Crystal record: RaNaSF (P4/nmm)

RaNaSF was built from RaAgSF (P4/nmm; itself a constructed crystal) by replacing Ag by Na.

How was it computed?
HSE06: hybrid DFT (our DFT code), gave the structure
r2SCAN: meta-GGA DFT (our DFT code), relaxed for itself
PBEsol+SOC: all-electron DFT (FLEUR), at the HSE06 geometry
PET-MAD-S 1.6: machine-learned potential, relaxed for itself

Computing times, on virtual CPUs of a shared AMD EPYC server
Method | k-points | One run
HSE06 (our DFT code) | 6×6×3 | 46 s on 4 CPUs
r2SCAN (our DFT code) | 6×6×3 | 42 s on 1 CPU
PBEsol+SOC (FLEUR) | 6×6×3 | not given
MS-PBEl (VASP) | 6×6×3 | not given
HISS (our DFT code) | 4×4×2 | 50 s on 2 CPUs
PET-MAD-S 1.6 | n/a | under 1 s on 1 CPU
One run is the wall time to compute the 8-atom cell from scratch, at fixed geometry with those k-points, plus any analysis of its bands, orbitals and charges, which differs between methods. Semilocal runs correct the energies, forces and stresses of HISS (our DFT code) for a coarse k-mesh, and a single run's time leaves them out.

The formation energy's elemental references include the S8 molecule.

Where are the atoms?
The crystal is tetragonal, P4/nmm (No. 129, origin choice 1), with a = 4.402 Å, c = 9.899 Å. Its sites are F 2b (0, 0, 1/2); S 2c (0, 1/2, 0.171); Na 2a (0, 0, 0); Ra 2c (1/2, 0, 0.338). Ra has 4 F at 2.72 Å.

What does the calculation predict?
Band gap (eV): HSE06 gives 3.95, r2SCAN gives 3.55, PBEsol+SOC gives 2.69
Formation energy (eV/atom): HSE06 gives −2.427, r2SCAN gives −2.580, PET-MAD-S 1.6 gives −2.561
Volume per atom (Å³): HSE06 gives 23.98, r2SCAN gives 23.95, PET-MAD-S 1.6 gives 23.93
Bulk modulus (GPa): PET-MAD-S 1.6 gives 42
Harmonic-mean electron mass (m_e): r2SCAN gives 0.314
Harmonic-mean hole mass (m_e): r2SCAN gives 1.19
Shear modulus (GPa): PET-MAD-S 1.6 gives 13

In HSE06 the gap is direct.

What is known of its stability?
At 0 K, PBEsol in our DFT code finds no imaginary vibration at the zone centre.